Relaxed surfaces of ErBi (Fm-3m)

Miller indices refer to the conventional cell with roughly a = 6.2 Å. A slab's termination, or an adsorbate's site, needn't be the most stable one. Unless it was free, the lattice is the bulk crystal's, which may come from another functional.

A (100) slab (5 Bi and 5 Er atoms), relaxed in r2SCAN:
10
Lattice="4.4208 0 0 0 4.4208 0 0 0 27.7838" pbc="T T F"
Bi 2.21 2.21 7.504
Er 0 0 7.788
Er 2.21 2.21 10.729
Bi 0 0 10.802
Er 0 0 13.892
Bi 2.21 2.21 13.892
Bi 0 0 16.982
Er 2.21 2.21 17.054
Er 0 0 19.996
Bi 2.21 2.21 20.28
